Relaxed crystal structures

Cu2SnTaTe5 (P63mc), relaxed in r2SCAN+rVV10:
{"group": "P6_3mc", "cell": {"a": 3.873, "c": 37.82}, "sites": [["Cu", "2a", 0, 0, 0], ["Cu", "2b", "1/3", "2/3", 0.0351], ["Sn", "2a", 0, 0, 0.3832], ["Ta", "2b", "1/3", "2/3", 0.7012], ["Te", "2a", 0, 0, 0.0683], ["Te", "2a", 0, 0, 0.2469], ["Te", "2b", "1/3", "2/3", 0.1556], ["Te", "2b", "1/3", "2/3", 0.8359], ["Te", "2b", "1/3", "2/3", 0.9666]]}

Cu2SnTaTe5 (C2221), relaxed in r2SCAN+rVV10:
{"group": "C222_1", "cell": {"a": 29.888, "b": 5.969, "c": 5.947}, "sites": [["Ta", "4a", 0.1513, 0, 0], ["Cu", "4a", 0.653, 0, 0], ["Cu", "4a", 0.8468, 0, 0], ["Sn", "4b", 0, 0.2351, 0.25], ["Te", "4b", 0, 0.7428, 0.25], ["Te", "8c", 0.1037, 0.2657, 0.2664], ["Te", "8c", 0.2034, 0.7505, 0.249]]}

Cu2SnTaTe5 (C2), relaxed in r2SCAN+rVV10:
{"group": "C2", "cell": {"a": 22.202, "b": 5.753, "c": 8.505, "beta": 102.57}, "sites": [["Cu", "2a", 0, 0, 0], ["Cu", "2b", 0, 0.0118, 0.5], ["Cu", "4c", 0.0979, 0.5011, 0.304], ["Sn", "4c", 0.2288, 0.7499, 0.8467], ["Ta", "4c", 0.0952, 0.0026, 0.3045], ["Te", "4c", 0.0046, 0.2667, 0.755], ["Te", "4c", 0.0955, 0.7438, 0.5595], ["Te", "4c", 0.0997, 0.7502, 0.0523], ["Te", "4c", 0.1892, 0.2514, 0.8443], ["Te", "4c", 0.1966, 0.2575, 0.3944]]}

Cu2SnTaTe5 (P-1), relaxed in r2SCAN+rVV10:
{"group": "P-1", "cell": {"a": 6.166, "b": 6.161, "c": 54.524, "alpha": 89.94, "beta": 93.31, "gamma": 89.9}, "sites": [["Ta", "2i", 0.2499, 0.2498, 0], ["Te", "2i", 0.4298, 0.5855, 0.031], ["Te", "2i", 0.9305, 0.4145, 0.0312], ["Te", "2i", 0.1011, 0.9147, 0.031], ["Te", "2i", 0.6014, 0.0849, 0.0312], ["Te", "2i", 0.2953, 0.256, 0.0929], ["Te", "2i", 0.7904, 0.751, 0.0929], ["Ta", "2i", 0.0559, 0.0036, 0.1192], ["Cu", "2i", 0.5563, 0.0032, 0.1196], ["Cu", "2i", 0.0565, 0.5033, 0.1195], ["Te", "2i", 0.3229, 0.7502, 0.1465], ["Te", "2i", 0.8169, 0.2563, 0.1465], ["Cu", "2i", 0.0828, 0.003, 0.1718], ["Te", "2i", 0.3483, 0.2552, 0.1977], ["Te", "2i", 0.8436, 0.7504, 0.1977], ["Ta", "2i", 0.1097, 0.0026, 0.2247], ["Cu", "2i", 0.6097, 0.0026, 0.2247], ["Cu", "2i", 0.1097, 0.5026, 0.2247], ["Te", "2i", 0.377, 0.7488, 0.2518], ["Te", "2i", 0.87, 0.2559, 0.2518], ["Cu", "2i", 0.1366, 0.0021, 0.2775], ["Te", "2i", 0.4003, 0.2526, 0.303], ["Te", "2i", 0.8989, 0.7511, 0.303], ["Ta", "2i", 0.1637, 0.0016, 0.3306], ["Cu", "2i", 0.6632, 0.0016, 0.3297], ["Cu", "2i", 0.1632, 0.5016, 0.3297], ["Te", "2i", 0.4359, 0.742, 0.3559], ["Te", "2i", 0.9173, 0.2607, 0.3559], ["Sn", "2i", 0.4485, 0.7582, 0.4142], ["Sn", "2i", 0.9642, 0.2434, 0.4142], ["Te", "2i", 0.4577, 0.2537, 0.4116], ["Te", "2i", 0.9523, 0.7481, 0.4116], ["Sn", "2i", 0.4863, 0.2525, 0.4676], ["Sn", "2i", 0.9807, 0.7482, 0.4676], ["Te", "2i", 0.4847, 0.7512, 0.4714], ["Te", "2i", 0.9862, 0.2494, 0.4714]]}

TaTe4 (P4/nbm), relaxed in r2SCAN+rVV10:
{"group": "P4/nbm", "origin": 2, "cell": {"a": 6.422, "c": 7.11}, "sites": [["Ta", "2a", 0.25, 0.25, 0], ["Te", "8m", 0.4109, 0.5891, 0.2289]]}

Cu2SnTaTe5 (C2), relaxed in r2SCAN+rVV10:
{"group": "C2", "cell": {"a": 25.02, "b": 5.852, "c": 8.152, "beta": 108.2}, "sites": [["Cu", "2a", 0, 0, 0], ["Cu", "2b", 0, 0.0234, 0.5], ["Cu", "4c", 0.0931, 0.5077, 0.3401], ["Sn", "4c", 0.149, 0.795, 0.0192], ["Ta", "4c", 0.0895, 0.005, 0.3365], ["Te", "4c", 0.0005, 0.7372, 0.7454], ["Te", "4c", 0.0878, 0.2591, 0.0667], ["Te", "4c", 0.0934, 0.2567, 0.6023], ["Te", "4c", 0.1827, 0.759, 0.4081], ["Te", "4c", 0.2467, 0.9787, 0.9472]]}

Cu2SnTaTe5 (P2/c), relaxed in r2SCAN+rVV10:
{"group": "P2/c", "cell": {"a": 6.123, "b": 54.805, "c": 6.153, "beta": 90.05}, "sites": [["Cu", "2e", 0, 0.1209, 0.25], ["Cu", "2e", 0, 0.2261, 0.25], ["Cu", "2e", 0, 0.3306, 0.25], ["Cu", "2e", 0, 0.7213, 0.25], ["Cu", "2e", 0, 0.8266, 0.25], ["Cu", "2f", 0.5, 0.6694, 0.25], ["Cu", "2f", 0.5, 0.7739, 0.25], ["Cu", "2f", 0.5, 0.8785, 0.25], ["Sn", "4g", 0.2432, 0.4149, 0.9922], ["Sn", "4g", 0.2521, 0.4678, 0.4969], ["Ta", "2e", 0, 0.6685, 0.25], ["Ta", "2e", 0, 0.7739, 0.25], ["Ta", "2e", 0, 0.8789, 0.25], ["Ta", "2e", 0, 0.9999, 0.25], ["Te", "4g", 0.121, 0.0414, 0.0008], ["Te", "4g", 0.2492, 0.4717, 0.9991], ["Te", "4g", 0.2519, 0.304, 0.4984], ["Te", "4g", 0.2531, 0.0945, 0.499], ["Te", "4g", 0.2534, 0.1481, 0.0047], ["Te", "4g", 0.2532, 0.1991, 0.4969], ["Te", "4g", 0.2529, 0.4121, 0.497], ["Te", "4g", 0.2541, 0.253, 0.0037], ["Te", "4g", 0.2592, 0.3569, 0.009], ["Te", "4g", 0.3442, 0.0202, 0.4994]]}

Cu2SnTaTe5 (C2/c), relaxed in r2SCAN+rVV10:
{"group": "C2/c", "cell": {"a": 6.172, "b": 81.76, "c": 6.176, "beta": 90.25}, "sites": [["Cu", "4e", 0, 0.0854, 0.25], ["Cu", "4e", 0, 0.1555, 0.25], ["Cu", "4e", 0, 0.3445, 0.25], ["Cu", "4e", 0, 0.4141, 0.25], ["Cu", "4e", 0, 0.8792, 0.25], ["Cu", "4e", 0, 0.9482, 0.25], ["Sn", "4c", 0.25, 0.25, 0], ["Sn", "8f", 0.2428, 0.2119, 0.5078], ["Ta", "4e", 0, 0.0006, 0.25], ["Ta", "4e", 0, 0.8439, 0.25], ["Ta", "4e", 0, 0.9143, 0.25], ["Te", "4d", 0.25, 0.25, 0.5], ["Te", "8f", 0.1353, 0.0279, 0.5084], ["Te", "8f", 0.1588, 0.4869, 0], ["Te", "8f", 0.2433, 0.3269, 0.5069], ["Te", "8f", 0.2428, 0.4324, 0.9983], ["Te", "8f", 0.2475, 0.2887, 0.9972], ["Te", "8f", 0.2479, 0.3623, 0.9983], ["Te", "8f", 0.2493, 0.3964, 0.5037]]}

Cu2SnTaTe5 (P1), relaxed in r2SCAN+rVV10:
{"group": "P1", "cell": {"a": 7.456, "b": 7.243, "c": 21.343, "alpha": 95.14, "beta": 82.93, "gamma": 118.93}, "sites": [["Ta", "1a", 0.02, 0.01, 0], ["Ta", "1a", 0.386, -0.0497, -0.005], ["Ta", "1a", 0.0124, 0.525, -0.0003], ["Ta", "1a", 0.3994, 0.4515, -0.0057], ["Te", "1a", 0.0914, 0.3298, 0.0923], ["Te", "1a", 0.608, 0.3291, 0.0691], ["Te", "1a", 0.088, 0.826, 0.0966], ["Te", "1a", 0.6141, 0.8316, 0.0642], ["Te", "1a", 0.3148, 0.1418, 0.8999], ["Te", "1a", 0.7924, 0.136, 0.934], ["Te", "1a", 0.3205, 0.6418, 0.9011], ["Te", "1a", 0.7996, 0.6333, 0.9225], ["Te", "1a", 0.0758, 0.1249, 0.2526], ["Te", "1a", 0.4722, 0.8103, 0.2204], ["Te", "1a", 0.7743, 0.4899, 0.2413], ["Sn", "1a", 0.4259, 0.1324, 0.2936], ["Sn", "1a", 0.1109, 0.5185, 0.3026], ["Cu", "1a", 0.7306, 0.8043, 0.2916], ["Te", "1a", 0.2768, 0.0797, 0.4285], ["Te", "1a", -0.0203, 0.4378, 0.4376], ["Te", "1a", 0.6352, 0.7272, 0.412], ["Sn", "1a", 0.6178, 0.0737, 0.4716], ["Cu", "1a", -0.066, 0.7622, 0.4684], ["Cu", "1a", 0.3016, 0.4336, 0.4661], ["Te", "1a", 0.5649, 0.1174, 0.6035], ["Te", "1a", -0.0752, 0.7762, 0.5882], ["Te", "1a", 0.2812, 0.4731, 0.5872], ["Sn", "1a", -0.0719, 0.1398, 0.6491], ["Cu", "1a", 0.2292, 0.7806, 0.6316], ["Cu", "1a", 0.5844, 0.4761, 0.6304], ["Te", "1a", -0.1403, 0.1483, 0.7897], ["Te", "1a", 0.1944, 0.7965, 0.7514], ["Te", "1a", 0.5425, 0.4738, 0.7494], ["Cu", "1a", 0.2085, 0.1481, 0.7834], ["Cu", "1a", -0.1468, 0.5102, 0.7982], ["Cu", "1a", 0.5121, 0.8003, 0.7842]]}

Cu2SnTaTe5 (P-4), relaxed in r2SCAN+rVV10:
{"group": "P-4", "cell": {"a": 13.296, "c": 5.97}, "sites": [["Ta", "4h", 0.2943, 0.1061, 0.0017], ["Cu", "4h", 0.2961, 0.1045, 0.498], ["Cu", "4h", 0.2, 0.9081, -0.0022], ["Te", "4h", 0.4531, 0.1366, 0.2574], ["Te", "4h", 0.1411, 0.0519, 0.2593], ["Te", "4h", 0.3513, 0.9561, 0.7503], ["Te", "4h", 0.2359, 0.255, 0.7373], ["Te", "4h", 0.3357, 0.4568, 0.2498], ["Sn", "4h", 0.3527, 0.4689, 0.7551]]}

Cu2SnTaTe5 (P1), relaxed in r2SCAN+rVV10:
{"group": "P1", "cell": {"a": 8.477, "b": 10.33, "c": 13.216, "alpha": 104.23, "beta": 108.7, "gamma": 89.36}, "sites": [["Ta", "1a", 0.6, 0.4, 0.2], ["Ta", "1a", 0.1944, 0.7916, 0.3972], ["Ta", "1a", 0.8046, 0.1948, 0.6005], ["Ta", "1a", 0.396, 0.5865, 0.7908], ["Cu", "1a", 0.4023, 0.6016, 0.3003], ["Cu", "1a", -0.003, -0.0094, 0.5048], ["Cu", "1a", 0.5992, 0.3928, 0.6955], ["Cu", "1a", 0.8988, 0.5932, 0.3005], ["Cu", "1a", 0.1052, 0.3873, 0.6953], ["Cu", "1a", 0.7034, 0.2968, 0.4024], ["Cu", "1a", 0.2928, 0.69, 0.5918], ["Cu", "1a", 0.4989, 0.4945, -0.0056], ["Te", "1a", 0.1047, 0.1456, 0.2076], ["Te", "1a", 0.6946, 0.0508, 0.8937], ["Te", "1a", -0.0072, 0.7349, -0.0055], ["Te", "1a", 0.2151, 0.0411, 0.8991], ["Te", "1a", 0.7029, 0.5486, 0.406], ["Te", "1a", 0.2969, 0.4605, 0.0974], ["Te", "1a", 0.5953, 0.1469, 0.2025], ["Te", "1a", 0.8021, 0.4537, 0.0974], ["Te", "1a", 0.3001, 0.9421, 0.5996], ["Te", "1a", 0.8834, 0.8435, 0.3027], ["Te", "1a", 0.1995, 0.5331, 0.3939], ["Te", "1a", 0.4195, 0.8535, 0.3148], ["Te", "1a", 0.9052, 0.358, 0.8017], ["Te", "1a", 0.4993, 0.2407, 0.4975], ["Te", "1a", 0.7786, 0.9368, 0.5877], ["Te", "1a", 0.0083, 0.2397, 0.4944], ["Te", "1a", 0.498, 0.7424, -0.0076], ["Te", "1a", 0.0887, 0.6334, 0.6848], ["Te", "1a", 0.4043, 0.332, 0.7975], ["Te", "1a", 0.5956, 0.6398, 0.687], ["Sn", "1a", 0.9123, 0.8642, 0.8094], ["Sn", "1a", 0.2714, 0.9349, 0.098], ["Sn", "1a", 0.0064, 0.2225, -0.002], ["Sn", "1a", 0.8177, 0.9507, 0.0926]]}

Cu2SnTaTe5 (P2), relaxed in r2SCAN+rVV10:
{"group": "P2", "cell": {"a": 6.119, "b": 54.88, "c": 6.151, "beta": 90.08}, "sites": [["Ta", "1a", 0, -0.0002, 0], ["Ta", "1b", 0, 0, 0.5], ["Te", "2e", 0.121, 0.0413, 0.751], ["Te", "2e", 0.3439, 0.0201, 0.2498], ["Te", "2e", 0.1199, 0.9585, 0.2507], ["Te", "2e", 0.3441, 0.9796, 0.7494], ["Te", "2e", 0.2467, 0.0949, 0.2563], ["Ta", "1b", 0, 0.1228, 0.5], ["Cu", "1a", 0, 0.1211, 0], ["Cu", "1d", 0.5, 0.1219, 0.5], ["Te", "2e", 0.2624, 0.1476, 0.7641], ["Te", "2e", 0.2531, 0.2026, 0.247], ["Sn", "2e", 0.2421, 0.2043, 0.7413], ["Sn", "2e", 0.252, 0.2579, 0.2473], ["Te", "2e", 0.2492, 0.262, 0.7493], ["Te", "2e", 0.2492, 0.3185, 0.2492], ["Sn", "2e", 0.2519, 0.3222, 0.7473], ["Sn", "2e", 0.2434, 0.3751, 0.2425], ["Te", "2e", 0.2528, 0.378, 0.7472], ["Te", "2e", 0.2589, 0.4332, 0.2588], ["Ta", "1a", 0, 0.4587, 0], ["Cu", "1b", 0, 0.4595, 0.5], ["Cu", "1c", 0.5, 0.4594, 0], ["Te", "2e", 0.2521, 0.4861, 0.7483], ["Cu", "1a", 0, 0.5114, 0], ["Te", "2e", 0.254, 0.537, 0.2537], ["Ta", "1a", 0, 0.5639, 0], ["Cu", "1b", 0, 0.5639, 0.5], ["Cu", "1c", 0.5, 0.5639, 0], ["Te", "2e", 0.2534, 0.5909, 0.7469], ["Cu", "1a", 0, 0.6165, 0], ["Te", "2e", 0.254, 0.642, 0.2536], ["Ta", "1a", 0, 0.669, 0], ["Cu", "1b", 0, 0.669, 0.5], ["Cu", "1c", 0.5, 0.669, 0], ["Te", "2e", 0.2534, 0.6959, 0.7468], ["Cu", "1a", 0, 0.7215, 0], ["Te", "2e", 0.254, 0.7471, 0.2536], ["Ta", "1a", 0, 0.774, 0], ["Cu", "1b", 0, 0.774, 0.5], ["Cu", "1c", 0.5, 0.774, 0], ["Te", "2e", 0.2533, 0.8009, 0.7468], ["Cu", "1a", 0, 0.8266, 0], ["Te", "2e", 0.2535, 0.8519, 0.2547], ["Ta", "1a", 0, 0.8789, 0], ["Cu", "1b", 0, 0.8791, 0.5], ["Cu", "1c", 0.5, 0.8785, 0], ["Te", "2e", 0.2531, 0.9054, 0.7489]]}

Cu5Sn2Ta2Te10 (P-4), relaxed in r2SCAN+rVV10:
{"group": "P-4", "cell": {"a": 13.384, "c": 5.979}, "sites": [["Ta", "4h", 0.2977, 0.097, -0.0006], ["Cu", "4h", 0.2966, 0.0938, 0.4994], ["Cu", "4h", 0.1978, 0.9014, -0.003], ["Cu", "2g", 0, 0.5, 0.0073], ["Te", "4h", 0.4498, 0.1427, 0.2607], ["Te", "4h", 0.1436, 0.0472, 0.2554], ["Te", "4h", 0.3505, 0.9435, 0.7445], ["Te", "4h", 0.2426, 0.2455, 0.7371], ["Te", "4h", 0.3383, 0.4465, 0.2491], ["Sn", "4h", 0.3619, 0.4545, 0.7557]]}

Cu2SnTaTe5 (P21/m), relaxed in r2SCAN+rVV10:
{"group": "P2_1/m", "cell": {"a": 7.381, "b": 3.935, "c": 33.708, "beta": 94.9}, "sites": [["Cu", "2e", 0.0549, 0.25, 0.374], ["Cu", "2e", 0.0907, 0.25, 0.7238], ["Cu", "2e", 0.4343, 0.25, 0.4745], ["Cu", "2e", 0.8198, 0.25, 0.6685], ["Sn", "2e", 0.2556, 0.25, 0.0066], ["Sn", "2e", 0.8502, 0.25, 0.8882], ["Ta", "2e", 0.7164, 0.25, 0.5886], ["Ta", "2e", 1.007, 0.25, 0.2149], ["Te", "2e", 0.0953, 0.25, 0.4518], ["Te", "2e", 0.1478, 0.25, 0.6492], ["Te", "2e", 0.1525, 0.25, 0.8385], ["Te", "2e", 0.3213, 0.25, 0.1644], ["Te", "2e", 0.3795, 0.25, 0.5514], ["Te", "2e", 0.4033, 0.25, 0.3564], ["Te", "2e", 0.5393, 0.25, 0.9424], ["Te", "2e", 0.7049, 0.25, 0.2514], ["Te", "2e", 0.768, 0.25, 0.7449], ["Te", "2e", 0.9391, 0.25, 0.0549]]}
